Relaxed structures from a DFT study of Si substituting for Ti at the coincidence interface of C54 TiSi2(001) with two sheets of graphene

They can include metastable forms and reference structures, such as a clean host or a free molecule. Learned potentials proposed many of the starting structures, and made any amorphous part.

A periodic cell (64 Si and 32 Ti atoms), relaxed in r2SCAN+rVV10:
96
Lattice="9.5415 0 0 4.7707 8.214 8.507 4.7707 -8.214 8.507" pbc="T T T"
Si 3.579 -0.72 2.126
Si 8.349 -0.72 2.126
Si 5.963 0.72 2.127
Si 10.733 0.719 2.128
Ti 3.577 2.05 2.125
Ti 8.348 2.051 2.126
Ti 2.385 -4.103 4.255
Ti 7.156 -4.104 4.255
Si 4.771 -2.773 4.253
Si 9.542 -2.773 4.253
Si 7.155 -1.333 4.254
Si 11.925 -1.333 4.254
Ti 4.771 0.004 4.255
Ti 9.541 0.004 4.255
Si 2.385 1.334 4.253
Si 7.156 1.334 4.253
Si 4.769 2.773 4.254
Si 9.54 2.774 4.254
Si 3.579 -4.827 6.38
Si 8.349 -4.826 6.38
Si 5.963 -3.387 6.381
Si 10.733 -3.387 6.381
Ti 3.577 -2.056 6.379
Ti 8.348 -2.056 6.379
Si 5.964 -0.72 6.38
Si 10.735 -0.72 6.38
Si 8.347 0.72 6.381
Si 13.118 0.72 6.38
Ti 5.963 2.051 6.379
Ti 10.734 2.051 6.379
Si 3.579 3.387 6.38
Si 8.35 3.387 6.38
Si 5.963 4.827 6.381
Si 10.733 4.827 6.381
Ti 3.578 6.158 6.379
Ti 8.348 6.158 6.379
Ti 7.156 -8.211 8.508
Ti 11.927 -8.211 8.508
Si 4.771 -6.881 8.507
Si 9.541 -6.88 8.506
Si 7.154 -5.44 8.508
Si 11.925 -5.44 8.507
Ti 4.77 -4.104 8.508
Ti 9.541 -4.104 8.508
Si 7.156 -2.773 8.506
Si 11.927 -2.773 8.506
Si 9.54 -1.333 8.507
Si 14.311 -1.333 8.507
Ti 7.156 0.003 8.508
Ti 11.927 0.003 8.508
Si 4.771 1.333 8.506
Si 9.541 1.334 8.506
Si 7.154 2.774 8.507
Si 11.925 2.774 8.508
Ti 9.541 4.11 8.508
Ti 14.312 4.11 8.508
Si 7.156 5.441 8.507
Si 11.927 5.441 8.507
Si 9.54 6.881 8.508
Si 14.311 6.881 8.507
Si 5.964 -4.827 10.634
Si 10.734 -4.827 10.634
Si 8.348 -3.387 10.634
Si 13.119 -3.387 10.634
Ti 5.963 -2.057 10.632
Ti 10.734 -2.056 10.632
Si 8.35 -0.719 10.633
Si 13.12 -0.72 10.633
Si 5.963 0.72 10.635
Si 10.734 0.721 10.634
Ti 8.348 2.051 10.632
Ti 13.119 2.05 10.633
Si 5.963 3.387 10.634
Si 10.734 3.387 10.634
Si 8.348 4.828 10.634
Si 13.118 4.827 10.635
Ti 5.963 6.157 10.633
Ti 10.733 6.157 10.632
Ti 7.156 -4.104 12.762
Ti 11.927 -4.103 12.762
Si 9.542 -2.774 12.76
Si 14.312 -2.773 12.76
Si 7.155 -1.333 12.761
Si 11.926 -1.333 12.761
Ti 9.542 0.003 12.762
Ti 14.312 0.004 12.762
Si 7.157 1.334 12.76
Si 11.927 1.333 12.76
Si 9.54 2.774 12.761
Si 14.311 2.773 12.761
Si 10.735 -0.72 14.887
Si 15.506 -0.72 14.887
Si 13.118 0.72 14.888
Si 17.89 0.72 14.888
Ti 10.733 2.051 14.886
Ti 15.504 2.051 14.886

A periodic cell (65 Si and 31 Ti atoms), relaxed in r2SCAN+rVV10:
96
Lattice="9.5415 0 0 4.7707 8.214 8.507 4.7707 -8.214 8.507" pbc="T T T"
Ti 2.383 0.004 0.008
Ti 5.962 -2.042 2.131
Ti 10.724 -2.044 2.131
Si 3.575 -0.718 2.128
Si 8.348 -0.723 2.128
Si 5.963 0.727 2.126
Si 10.729 0.724 2.127
Ti 3.577 2.055 2.129
Ti 8.348 2.051 2.128
Ti 4.769 0.008 4.247
Si 7.153 1.344 4.248
Si 11.92 1.339 4.247
Ti 7.144 -4.069 4.281
Ti 11.897 -4.11 4.26
Si 4.761 -2.759 4.259
Si 9.538 -2.772 4.261
Si 7.157 -1.313 4.257
Si 11.92 -1.318 4.257
Ti 9.543 0.02 4.262
Si 4.767 2.786 4.252
Si 9.543 2.778 4.256
Ti 7.153 4.11 4.269
Ti 10.717 -6.155 6.379
Ti 5.959 -6.149 6.384
Si 8.348 -4.833 6.402
Si 13.1 -4.817 6.393
Si 5.953 -3.379 6.396
Si 10.717 -3.385 6.389
Ti 8.34 -2.054 6.381
Ti 13.109 -2.045 6.383
Si 5.961 -0.707 6.368
Si 10.739 -0.714 6.388
Si 8.341 0.728 6.371
Si 13.112 0.743 6.369
Ti 5.966 2.068 6.369
Ti 10.742 2.054 6.384
Si 3.577 3.376 6.378
Si 8.362 3.396 6.38
Si 5.959 4.837 6.387
Si 10.738 4.833 6.386
Ti 13.117 6.161 6.386
Si 4.826 1.274 8.444
Ti 11.921 -8.198 8.503
Si 9.538 -6.88 8.508
Si 14.311 -6.874 8.509
Si 7.151 -5.436 8.516
Si 11.916 -5.441 8.513
Ti 9.543 -4.098 8.526
Ti 14.31 -4.113 8.508
Si 7.157 -2.786 8.511
Si 11.926 -2.785 8.506
Si 4.784 -1.343 8.495
Si 9.543 -1.337 8.509
Ti 7.159 0.001 8.501
Ti 11.949 0.011 8.533
Si 9.538 1.336 8.491
Si 7.155 2.78 8.499
Si 11.928 2.815 8.514
Ti 9.561 4.1 8.522
Ti 14.303 4.108 8.522
Si 11.928 5.439 8.514
Si 7.157 5.452 8.512
Si 9.538 6.895 8.51
Si 14.309 6.889 8.508
Si 13.148 1.705 10.495
Si 10.735 -4.825 10.642
Si 15.506 -4.826 10.638
Si 8.348 -3.386 10.642
Si 13.118 -3.419 10.64
Ti 10.741 -2.055 10.64
Ti 15.501 -2.06 10.634
Si 13.121 -0.91 10.629
Si 8.354 -0.745 10.638
Si 10.636 0.655 10.61
Ti 8.347 2.058 10.636
Si 6.021 3.461 10.621
Si 8.343 4.839 10.643
Si 6.079 0.641 10.653
Si 10.668 3.463 10.685
Si 13.112 4.926 10.653
Ti 14.292 0.025 12.723
Si 11.934 1.391 12.747
Ti 16.693 -4.093 12.76
Si 9.54 -2.774 12.768
Si 14.309 -2.775 12.768
Si 11.918 -1.301 12.773
Si 16.695 -1.328 12.765
Ti 9.55 0.024 12.767
Si 16.691 1.35 12.777
Si 9.523 2.791 12.784
Si 14.251 2.804 12.758
Ti 13.119 -2.041 14.887
Si 10.735 -0.702 14.893
Si 15.492 -0.708 14.88
Si 13.11 0.749 14.883
Si 17.891 0.726 14.898

A periodic cell (48 C, 43 Si and 20 Ti atoms), relaxed in r2SCAN+rVV10 with the first 33 atoms held:
111
Lattice="7.103 4.1253 0 -7.1453 4.1253 0 0.7723 -0.3913 22.6461" pbc="T T T"
C 6.3 3.184 16.144
C 0.373 1.12 16.191
C 2.747 1.121 16.25
C -0.817 1.809 16.179
C 1.558 1.809 16.234
C 3.932 1.809 16.219
C -0.826 3.184 16.191
C 1.55 3.184 16.238
C 3.924 3.184 16.204
C -2.015 3.872 16.206
C 0.36 3.873 16.208
C 2.735 3.872 16.236
C 5.109 3.873 16.162
C 7.485 3.872 16.178
C -2.023 5.246 16.186
C 0.351 5.247 16.192
C 5.1 5.247 16.18
C -0.837 5.934 16.155
C 1.536 5.935 16.239
C 3.912 5.934 16.238
C 1.527 7.309 16.238
C -3.199 3.184 16.254
C -4.39 3.873 16.267
C 2.726 5.246 16.253
Ti 2.7 6.632 19.547
Si 2.602 1.173 19.602
Ti 0.351 2.51 19.553
Ti 5.094 2.506 19.554
Si -1.908 3.836 19.601
Si 2.838 3.839 19.601
Si 7.571 3.85 19.591
Si 0.211 5.307 19.597
Si 4.976 5.291 19.595
Ti 0.771 0.838 1.166
Si -1.574 2.218 1.17
Si 3.175 2.215 1.164
Si -4.029 3.582 1.162
Si 0.722 3.584 1.167
Si 5.474 3.579 1.175
Ti -1.623 4.961 1.167
Ti 3.126 4.963 1.168
Si 0.778 6.347 1.171
Si -0.447 1.513 3.285
Ti -2.803 2.897 3.273
Ti 1.951 2.905 3.273
Si -5.149 4.293 3.275
Si -0.405 4.288 3.284
Si 4.348 4.292 3.28
Si -2.847 5.633 3.276
Si 1.903 5.636 3.28
Ti -0.446 7.026 3.295
Si 1.918 1.507 5.373
Ti -0.427 2.901 5.404
Ti 4.33 2.898 5.393
Si -2.771 4.295 5.374
Si 1.985 4.306 5.404
Si 6.699 4.311 5.41
Si -0.448 5.616 5.408
Si 4.264 5.621 5.405
Ti 1.919 7.03 5.394
Si 0.779 2.214 7.523
Si -3.916 2.359 7.492
Si 3.064 3.448 7.492
Si -1.63 3.589 7.526
Ti -3.999 4.967 7.498
Si -1.606 6.327 7.514
Si 0.711 7.723 7.52
Ti 0.786 4.964 7.576
Ti 5.465 4.966 7.576
Si 3.123 4.967 9.388
Si -1.552 2.384 9.637
Si 0.692 3.419 9.63
Si 5.556 3.401 9.612
Si 0.705 6.523 9.626
Ti 0.732 0.844 9.672
Si 3.163 2.063 9.735
Si -4.016 3.754 9.733
Ti -1.587 4.961 9.671
C 0.343 1.01 12.93
C 0.334 2.386 12.95
C -0.857 3.072 12.947
C -0.864 4.447 12.934
C 6.258 4.446 12.935
C -2.043 2.385 12.981
C -3.231 3.072 13.049
C 1.519 3.074 13.014
C 3.893 3.074 13.041
C -5.612 4.446 13.013
C 1.511 4.448 13.02
C 3.885 4.447 13.035
C -2.056 5.136 12.975
C 0.323 5.136 12.972
C 5.068 5.135 12.975
C -2.063 6.512 12.996
C 0.313 6.51 12.993
C -0.878 7.198 12.972
C 1.498 7.197 13.042
C 2.708 2.385 13.055
C -3.24 4.447 13.05
C -4.428 5.136 13.068
C 2.695 5.136 13.059
C 2.687 6.51 13.07
Ti -3.225 4.569 21.65
Si 1.551 1.842 21.701
Si -0.857 3.173 21.701
Si 3.893 3.176 21.701
Ti 1.524 4.574 21.653
Ti 6.274 4.569 21.662
Si -0.843 5.966 21.701
Si 3.908 5.964 21.694
Si 1.493 7.304 21.694

A periodic cell (48 C, 43 Si and 20 Ti atoms), relaxed in r2SCAN+rVV10 with the first 33 atoms held:
111
Lattice="7.103 4.1253 0 -7.1453 4.1253 0 0.7723 -0.3913 22.6461" pbc="T T T"
C 6.3 3.184 16.144
C 0.373 1.12 16.191
C 2.747 1.121 16.25
C -0.817 1.809 16.179
C 1.558 1.809 16.234
C 3.932 1.809 16.219
C -0.826 3.184 16.191
C 1.55 3.184 16.238
C 3.924 3.184 16.204
C -2.015 3.872 16.206
C 0.36 3.873 16.208
C 2.735 3.872 16.236
C 5.109 3.873 16.162
C 7.485 3.872 16.178
C -2.023 5.246 16.186
C 0.351 5.247 16.192
C 5.1 5.247 16.18
C -0.837 5.934 16.155
C 1.536 5.935 16.239
C 3.912 5.934 16.238
C 1.527 7.309 16.238
C -3.199 3.184 16.254
C -4.39 3.873 16.267
C 2.726 5.246 16.253
Ti 2.7 6.632 19.547
Si 2.602 1.173 19.602
Ti 0.351 2.51 19.553
Ti 5.094 2.506 19.554
Si -1.908 3.836 19.601
Si 2.838 3.839 19.601
Si 7.571 3.85 19.591
Si 0.211 5.307 19.597
Si 4.976 5.291 19.595
Ti 0.779 0.827 1.173
Si -1.571 2.207 1.181
Si 3.18 2.21 1.183
Si -4.022 3.569 1.179
Si 0.719 3.574 1.181
Si 5.479 3.57 1.187
Ti -1.621 4.954 1.181
Ti 3.13 4.953 1.183
Si 0.787 6.339 1.179
Si -0.442 1.498 3.285
Ti -2.797 2.879 3.296
Ti 1.95 2.898 3.293
Si -5.146 4.271 3.291
Si -0.393 4.288 3.307
Si 4.35 4.276 3.304
Si -2.848 5.61 3.309
Si 1.895 5.618 3.305
Ti -0.446 6.993 3.305
Si 1.924 1.498 5.382
Ti -0.429 2.875 5.407
Ti 4.353 2.881 5.426
Si -2.727 4.266 5.418
Si 6.684 4.283 5.4
Si 4.259 5.597 5.433
Ti 1.938 7.019 5.433
Si 1.948 4.294 5.466
Si -0.415 5.611 5.494
Si 0.75 2.157 7.515
Si 3.058 3.382 7.499
Si -6.347 3.73 7.454
Ti -3.988 4.943 7.514
Si -1.677 6.223 7.548
Si -3.91 2.347 7.558
Si -1.604 3.472 7.593
Ti 5.434 4.867 7.588
Ti 0.795 4.926 7.75
Si 3.061 4.909 9.354
Si -0.342 7.202 9.357
Si 1.463 0.828 9.707
Si 3.561 2.126 9.683
Si 0.599 3.185 9.683
Ti -1.435 4.853 9.711
Si -1.648 2.161 9.765
Si -3.717 3.69 9.781
Ti 4.949 4.003 10.804
C 5.009 2.54 12.786
C 6.2 3.231 12.811
C -0.939 4.601 12.783
C -2.133 5.285 12.812
C 0.253 5.296 12.82
C -0.932 3.231 12.903
C 1.444 3.231 12.947
C 3.813 3.23 12.866
C 1.436 4.609 12.914
C 3.807 4.609 12.913
C 6.191 4.607 12.877
C 4.994 5.299 12.912
C 0.25 6.667 12.867
C 1.457 0.483 13.049
C 0.273 1.172 12.972
C 2.642 1.171 13.045
C 0.26 2.542 12.952
C 2.627 2.54 12.967
C -2.116 2.552 12.969
C -3.303 3.236 13.043
C -3.31 4.607 12.998
C 2.613 5.301 12.973
C 2.611 6.669 13.047
C 1.421 7.355 13.018
Si 1.552 1.838 21.707
Si -0.857 3.168 21.708
Si 3.887 3.167 21.71
Ti -3.227 4.564 21.662
Ti 1.522 4.566 21.658
Ti 6.272 4.561 21.67
Si -0.843 5.961 21.708
Si 3.906 5.954 21.701
Si 1.489 7.294 21.699

A periodic cell (48 C, 43 Si and 20 Ti atoms), relaxed in r2SCAN+rVV10 with the first 33 atoms held:
111
Lattice="7.103 4.1253 0 -7.1453 4.1253 0 0.7723 -0.3913 22.6461" pbc="T T T"
C 6.3 3.184 16.144
C 0.373 1.12 16.191
C 2.747 1.121 16.25
C -0.817 1.809 16.179
C 1.558 1.809 16.234
C 3.932 1.809 16.219
C -0.826 3.184 16.191
C 1.55 3.184 16.238
C 3.924 3.184 16.204
C -2.015 3.872 16.206
C 0.36 3.873 16.208
C 2.735 3.872 16.236
C 5.109 3.873 16.162
C 7.485 3.872 16.178
C -2.023 5.246 16.186
C 0.351 5.247 16.192
C 5.1 5.247 16.18
C -0.837 5.934 16.155
C 1.536 5.935 16.239
C 3.912 5.934 16.238
C 1.527 7.309 16.238
C -3.199 3.184 16.254
C -4.39 3.873 16.267
C 2.726 5.246 16.253
Ti 2.7 6.632 19.547
Si 2.602 1.173 19.602
Ti 0.351 2.51 19.553
Ti 5.094 2.506 19.554
Si -1.908 3.836 19.601
Si 2.838 3.839 19.601
Si 7.571 3.85 19.591
Si 0.211 5.307 19.597
Si 4.976 5.291 19.595
Ti 0.773 0.824 1.169
Si -1.566 2.206 1.174
Si 3.178 2.206 1.171
Si -4.024 3.569 1.169
Si 0.721 3.574 1.169
Si 5.474 3.568 1.171
Ti -1.622 4.952 1.168
Ti 3.129 4.953 1.171
Si 0.779 6.334 1.167
Si -0.446 1.489 3.292
Ti -2.795 2.878 3.275
Ti 1.945 2.893 3.277
Si -5.146 4.274 3.284
Si -0.401 4.278 3.289
Si 4.353 4.275 3.283
Si -2.848 5.611 3.287
Si 1.9 5.625 3.287
Ti -0.445 7.011 3.287
Si 1.908 1.502 5.371
Ti -0.432 2.877 5.403
Ti 4.346 2.887 5.401
Si -2.734 4.266 5.387
Si 1.968 4.303 5.401
Si 6.698 4.261 5.443
Si -0.444 5.613 5.422
Si 4.3 5.597 5.409
Ti 1.933 7.01 5.422
Si 0.768 2.22 7.545
Si -3.806 2.432 7.472
Si 3.032 3.387 7.452
Si -6.291 3.7 7.513
Ti -4.02 4.958 7.481
Si -1.707 6.1 7.495
Ti 0.761 4.947 7.599
Ti 5.49 4.922 7.6
Si -1.562 3.563 7.665
Si 3.239 4.96 9.2
Si -0.451 6.898 9.306
Ti 0.873 0.866 9.743
Si 3.383 2.135 9.681
Si 0.488 3.335 9.683
Si -3.888 3.716 9.703
Si -1.694 2.268 9.81
Si 1.197 5.476 10.215
Ti 5.024 4.003 10.773
C -0.799 0.502 12.716
C -1.998 1.198 12.812
C 0.394 1.201 12.776
C 6.316 3.248 12.83
C 1.577 0.503 12.876
C -2 2.575 12.927
C 5.126 2.56 12.85
C 3.928 3.256 12.899
C 3.921 4.633 12.941
C 2.759 1.195 12.959
C 0.38 2.566 12.953
C 2.744 2.564 12.999
C -5.565 3.252 13.007
C -3.188 3.256 13.013
C -0.815 3.257 12.991
C -3.194 4.629 12.991
C -2.01 5.311 12.969
C 0.356 6.688 13.018
C -4.377 2.566 13.081
C 1.559 3.251 13.091
C -0.824 4.628 13.066
C 2.733 5.319 13.119
C 1.552 4.628 13.194
C 0.361 5.321 13.151
Si 1.549 1.834 21.704
Si -0.859 3.163 21.703
Si 3.889 3.167 21.703
Ti -3.228 4.561 21.656
Ti 1.521 4.564 21.652
Ti 6.271 4.561 21.662
Si -0.846 5.958 21.701
Si 3.906 5.955 21.695
Si 1.491 7.294 21.694

A slab (48 C, 43 Si and 20 Ti atoms), relaxed in r2SCAN+rVV10 with the first 33 atoms held:
111
Lattice="7.103 4.1253 0 -7.1453 4.1253 0 0 0 32.85" pbc="T T F"
C 0.373 1.12 9.804
C -0.817 1.809 9.791
C 1.558 1.809 9.846
C -0.826 3.184 9.804
C 1.55 3.184 9.85
C 3.924 3.184 9.816
C -2.015 3.872 9.819
C 0.36 3.873 9.82
C 2.735 3.872 9.849
C 5.109 3.873 9.774
C -2.023 5.246 9.799
C 0.351 5.247 9.805
C 5.1 5.247 9.793
C -3.213 5.934 9.832
C -0.837 5.934 9.768
C -0.845 7.309 9.757
C 0.34 7.997 9.791
C -3.199 3.184 9.867
C -4.39 3.873 9.879
C -4.398 5.246 9.863
C 2.726 5.246 9.866
C 1.536 5.935 9.852
C 3.912 5.934 9.851
C 1.527 7.309 9.851
Ti 0.351 2.51 13.166
Si -1.908 3.836 13.214
Si 2.838 3.839 13.213
Si -4.543 5.298 13.215
Si 0.211 5.307 13.21
Si 4.976 5.291 13.208
Ti -2.051 6.631 13.166
Ti 2.7 6.632 13.16
Si 0.426 7.975 13.204
C 0.311 1.191 6.49
C -2.072 2.565 6.493
C 0.302 2.565 6.494
C 2.677 2.565 6.505
C -3.262 3.253 6.507
C -0.887 3.253 6.488
C 1.487 3.253 6.504
C 3.862 3.253 6.492
C -5.645 4.627 6.504
C -3.27 4.628 6.503
C -0.896 4.628 6.484
C 1.479 4.628 6.503
C 3.854 4.627 6.495
C 6.229 4.628 6.477
C -4.46 5.316 6.509
C -2.085 5.316 6.485
C 0.289 5.316 6.489
C 2.664 5.316 6.509
C 5.039 5.316 6.485
C -2.094 6.69 6.478
C 0.281 6.69 6.485
C 2.656 6.69 6.513
C -0.908 7.379 6.473
C 1.466 7.379 6.504
Si 1.553 1.841 15.324
Si -0.86 3.168 15.324
Si 3.889 3.171 15.323
Ti -3.227 4.566 15.274
Ti 1.523 4.57 15.278
Ti 6.272 4.566 15.287
Si -0.842 5.964 15.323
Si 3.909 5.963 15.317
Si 1.489 7.299 15.316
Si -0.8 1.824 17.448
Si -3.258 3.184 17.44
Si 1.495 3.187 17.446
Ti -5.601 4.568 17.444
Ti -0.85 4.565 17.445
Ti 3.899 4.567 17.443
Si -3.194 5.947 17.442
Si 1.552 5.953 17.45
Si -0.899 7.306 17.454
Si 0.326 1.113 19.571
Ti -2.031 2.502 19.561
Ti 2.724 2.504 19.561
Si -4.376 3.899 19.561
Si 0.368 3.893 19.572
Si 5.121 3.898 19.564
Si -2.075 5.232 19.562
Si 2.676 5.234 19.563
Ti 0.326 6.628 19.582
Ti 0.347 2.502 21.699
Si -6.77 3.917 21.704
Si -2.002 3.903 21.679
Si 2.76 3.907 21.696
Si -4.449 5.228 21.678
Si 0.319 5.213 21.705
Si 5.038 5.225 21.696
Ti -2.037 6.626 21.685
Ti 2.69 6.629 21.684
Si 1.559 1.825 23.83
Si -3.143 1.96 23.785
Si 3.836 3.044 23.783
Si -0.863 3.178 23.83
Ti -3.225 4.565 23.832
Si -0.831 5.942 23.825
Si 1.485 7.315 23.823
Ti 1.56 4.561 23.875
Ti 6.237 4.568 23.874
Si 3.899 4.563 25.673
Si 1.465 6.109 25.949
Si -0.766 1.965 25.968
Si 1.455 3.036 25.967
Ti -5.642 4.57 25.97
Ti -0.811 4.559 25.97
Si -0.818 7.15 25.954
Si -3.246 3.357 26.095
Si -3.209 5.773 26.095

A slab (48 C, 43 Si and 20 Ti atoms), relaxed in r2SCAN+rVV10 with the first 33 atoms held:
111
Lattice="7.103 4.1253 0 -7.1453 4.1253 0 0 0 32.85" pbc="T T F"
C 0.373 1.12 9.804
C -0.817 1.809 9.791
C 1.558 1.809 9.846
C -0.826 3.184 9.804
C 1.55 3.184 9.85
C 3.924 3.184 9.816
C -2.015 3.872 9.819
C 0.36 3.873 9.82
C 2.735 3.872 9.849
C 5.109 3.873 9.774
C -2.023 5.246 9.799
C 0.351 5.247 9.805
C 5.1 5.247 9.793
C -3.213 5.934 9.832
C -0.837 5.934 9.768
C -0.845 7.309 9.757
C 0.34 7.997 9.791
C -3.199 3.184 9.867
C -4.39 3.873 9.879
C -4.398 5.246 9.863
C 2.726 5.246 9.866
C 1.536 5.935 9.852
C 3.912 5.934 9.851
C 1.527 7.309 9.851
Ti 0.351 2.51 13.166
Si -1.908 3.836 13.214
Si 2.838 3.839 13.213
Si -4.543 5.298 13.215
Si 0.211 5.307 13.21
Si 4.976 5.291 13.208
Ti -2.051 6.631 13.166
Ti 2.7 6.632 13.16
Si 0.426 7.975 13.204
C 0.318 1.105 6.486
C -2.065 2.479 6.49
C 0.31 2.479 6.49
C 2.684 2.479 6.504
C -3.255 3.167 6.505
C -0.88 3.167 6.485
C 1.495 3.167 6.501
C 3.87 3.167 6.492
C -5.638 4.541 6.5
C -3.263 4.541 6.503
C -0.888 4.541 6.482
C 1.487 4.541 6.5
C 3.861 4.541 6.494
C 6.236 4.541 6.474
C -4.452 5.23 6.507
C -2.078 5.23 6.485
C 0.297 5.23 6.486
C 2.672 5.23 6.505
C 5.046 5.23 6.483
C -2.086 6.604 6.478
C 0.289 6.604 6.482
C 2.663 6.604 6.51
C -0.901 7.293 6.471
C 1.474 7.293 6.5
Si 1.552 1.841 15.323
Si -0.86 3.17 15.323
Si 3.893 3.175 15.322
Ti -3.226 4.567 15.275
Ti 1.523 4.571 15.278
Ti 6.275 4.569 15.283
Si -0.842 5.966 15.322
Si 3.91 5.965 15.315
Si 1.491 7.3 15.314
Si -0.794 1.825 17.448
Si -3.253 3.184 17.441
Ti -5.599 4.567 17.44
Ti -0.849 4.569 17.438
Ti 3.903 4.571 17.44
Si -3.2 5.954 17.444
Si 1.551 5.953 17.447
Si -0.9 7.308 17.448
Si 1.5 3.191 17.453
Si 0.323 1.104 19.569
Ti -2.03 2.5 19.555
Ti 2.724 2.501 19.575
Si -4.372 3.902 19.564
Si 0.367 3.894 19.565
Si 5.129 3.899 19.567
Si -2.075 5.25 19.556
Si 2.672 5.23 19.556
Ti 0.327 6.637 19.57
Ti 0.352 2.495 21.683
Si -2.027 3.93 21.663
Si 2.791 3.921 21.709
Si -4.454 5.215 21.716
Si 0.303 5.235 21.695
Si 5.056 5.222 21.711
Ti -2.042 6.626 21.699
Ti 2.683 6.62 21.671
Si 0.308 8.022 21.742
Si -3.116 2.017 23.754
Si -5.536 3.229 23.793
Si -0.902 3.286 23.753
Ti 1.54 4.532 23.839
Si -0.853 5.783 23.845
Si 1.612 1.83 23.874
Si 3.813 3.055 23.884
Ti -3.219 4.587 23.938
Ti -0.845 0.569 23.953
Si 3.685 4.728 25.613
Si 0.695 6.082 25.667
Si 0.265 2.791 25.77
Ti -5.939 4.457 25.97
Ti -1.735 6.891 26.028
Si -3.745 3.102 26.109
Si -1.691 4.308 26.177
Si -3.787 5.581 26.487
Si -1.208 1.063 26.612

A slab (48 C, 43 Si and 20 Ti atoms), relaxed in r2SCAN+rVV10 with the first 33 atoms held:
111
Lattice="7.103 4.1253 0 -7.1453 4.1253 0 0 0 32.85" pbc="T T F"
C 0.373 1.12 9.804
C -0.817 1.809 9.791
C 1.558 1.809 9.846
C -0.826 3.184 9.804
C 1.55 3.184 9.85
C 3.924 3.184 9.816
C -2.015 3.872 9.819
C 0.36 3.873 9.82
C 2.735 3.872 9.849
C 5.109 3.873 9.774
C -2.023 5.246 9.799
C 0.351 5.247 9.805
C 5.1 5.247 9.793
C -3.213 5.934 9.832
C -0.837 5.934 9.768
C -0.845 7.309 9.757
C 0.34 7.997 9.791
C -3.199 3.184 9.867
C -4.39 3.873 9.879
C -4.398 5.246 9.863
C 2.726 5.246 9.866
C 1.536 5.935 9.852
C 3.912 5.934 9.851
C 1.527 7.309 9.851
Ti 0.351 2.51 13.166
Si -1.908 3.836 13.214
Si 2.838 3.839 13.213
Si -4.543 5.298 13.215
Si 0.211 5.307 13.21
Si 4.976 5.291 13.208
Ti -2.051 6.631 13.166
Ti 2.7 6.632 13.16
Si 0.426 7.975 13.204
C -0.844 0.505 6.474
C -2.034 1.193 6.483
C 0.341 1.193 6.487
C -4.417 2.567 6.509
C -2.042 2.567 6.49
C 0.332 2.567 6.49
C 2.707 2.567 6.502
C -5.607 3.256 6.5
C -3.232 3.256 6.505
C -0.857 3.256 6.485
C 1.517 3.256 6.5
C 3.892 3.256 6.49
C -5.615 4.63 6.5
C -3.24 4.63 6.501
C -0.865 4.63 6.481
C 1.509 4.63 6.499
C 3.884 4.63 6.493
C -4.43 5.318 6.505
C -2.055 5.318 6.484
C 0.319 5.318 6.485
C 2.694 5.318 6.505
C -2.064 6.692 6.476
C 0.311 6.692 6.482
C -0.878 7.381 6.47
Si 1.554 1.844 15.321
Si -0.858 3.172 15.322
Si 3.892 3.174 15.322
Ti -3.226 4.569 15.277
Ti 1.524 4.571 15.279
Ti 6.275 4.57 15.285
Si -0.844 5.966 15.321
Si 3.909 5.963 15.314
Si 1.492 7.3 15.312
Si -0.802 1.828 17.45
Si -3.251 3.179 17.439
Ti -5.6 4.57 17.433
Ti -0.85 4.57 17.437
Ti 3.898 4.568 17.439
Si -3.199 5.955 17.448
Si 1.553 5.956 17.449
Si -0.895 7.308 17.449
Si 1.493 3.187 17.453
Si -4.375 3.893 19.54
Si 0.33 1.118 19.553
Ti -2.026 2.508 19.571
Ti 2.724 2.512 19.576
Si 0.368 3.912 19.569
Si 5.121 3.897 19.556
Si -2.072 5.233 19.561
Si 2.671 5.228 19.558
Ti 0.321 6.627 19.578
Ti 0.355 2.509 21.664
Si -6.788 3.922 21.701
Si -2.006 3.92 21.719
Si -4.409 5.19 21.673
Si 0.306 5.243 21.749
Si 5.052 5.201 21.692
Ti -2.05 6.627 21.674
Ti 2.684 6.632 21.65
Si 2.743 3.917 21.758
Si 1.626 1.775 23.733
Si -3.149 1.96 23.7
Si -5.581 3.284 23.724
Si -0.865 3.145 23.787
Si 3.848 3.032 23.853
Si -0.936 5.922 23.861
Ti -3.203 4.565 23.99
Ti 1.481 4.566 23.969
Ti 6.246 4.577 23.96
Si 3.574 4.733 25.594
Si 0.543 6.67 25.721
Si 0.611 2.245 25.77
Ti -0.774 4.407 25.953
Si -4.976 4.458 26.019
Si -2.931 2.939 26.071
Ti -1.988 6.989 26.092
Si -1.336 1.181 26.659
Si -3.006 4.975 27.175
